Crystal record: CaMgNb2B8 (Immm)

This crystal was built from CaNbB4 (P6/mmm; itself a constructed crystal) by replacing 50% of the Ca by Ba in an ordered pattern, then replacing Ba by Mg.

The geometry is from r2SCAN (500 eV cutoff) under symmetry constraints. Values from PBEsol, the machine-learned potential PET-OMat-S and the hybrid HSEsol follow a separate relaxation.

Computing times, on virtual CPUs of a shared AMD EPYC server
Method | k-points | One run
r2SCAN | 10×10×10 | 1.7 min on 1 CPU
PBEsol | 10×10×10 | 67 s on 1 CPU
r2SCAN+SOC | 10×10×10 | 88 s on 2 CPUs
HSE06 | 10×10×10 | 74 s on 12 CPUs
HSEsol | 10×10×10 | 60 s on 12 CPUs
PET-OMat-S | n/a | under 1 s on 1 CPU
PBEsol+DMFT (w2dynamics) | 12×12×12 | not given
One run is the wall time to compute the 12-atom cell from scratch, at fixed geometry with those k-points, plus any analysis of its bands, orbitals and charges, which differs between methods. DMFT's k-points and times are for primitive cells, which can have fewer atoms, and one run covers its bands and all the iterations of its loop.

HSEsol tends to make a metal's bands too wide and its moments too large, so a GGA is often nearer to measurement. HSEsol is HSE06's screened hybrid on PBEsol in place of PBE. The density of states is a broadened average over interpolated bands, and can be 20% or more from the value at the Fermi level itself.

data_CaMgNb2B8
_symmetry_space_group_name_H-M 'Immm'
_symmetry_Int_Tables_number 71
_cell_length_a 3.084
_cell_length_b 5.326
_cell_length_c 14.613
_cell_angle_alpha 90
_cell_angle_beta 90
_cell_angle_gamma 90
loop_
_atom_site_label
_atom_site_fract_x
_atom_site_fract_y
_atom_site_fract_z
B1 0 0.3372 0.3648
B2 0 0.3294 0.1336
Mg1 0 0 0
Ca1 0 0 0.5
Nb1 0 0 0.2524

Property | r2SCAN | PBEsol | PET-OMat-S | HSEsol
Formation energy (eV/atom) | −0.555 | −0.554 | −0.482 | n/a
Volume per atom (Å³) | 10.00 | 9.84 | 10.07 | 9.78
Bulk modulus (GPa) | n/a | 195 | 198 | n/a
Density of states within 0.4 eV of E_F (states/eV per atom) | 0.20 | 0.21 | n/a | 0.17
Shear modulus (GPa) | n/a | 184 | 162 | n/a
Debye temperature from elasticity (K) | n/a | 950 | 897 | n/a
Highest phonon at Γ (cm⁻¹) | 875 | 882 | 815 | n/a

It has no band gap in r2SCAN, and the states at the Fermi level are mainly Nb d and B p. It has none in HSE06 or HSEsol either. Dynamical mean-field theory (PBEsol+DMFT in w2dynamics; U = 3 eV and J = 0.48 eV on Nb d) describes the paramagnet at 600 K. Such results depend on U and J. The paramagnet is a Fermi liquid. It has a mass enhancement of 1.0 and no large unscreened d moment.

At 0 K, r2SCAN finds no imaginary vibration at the zone centre.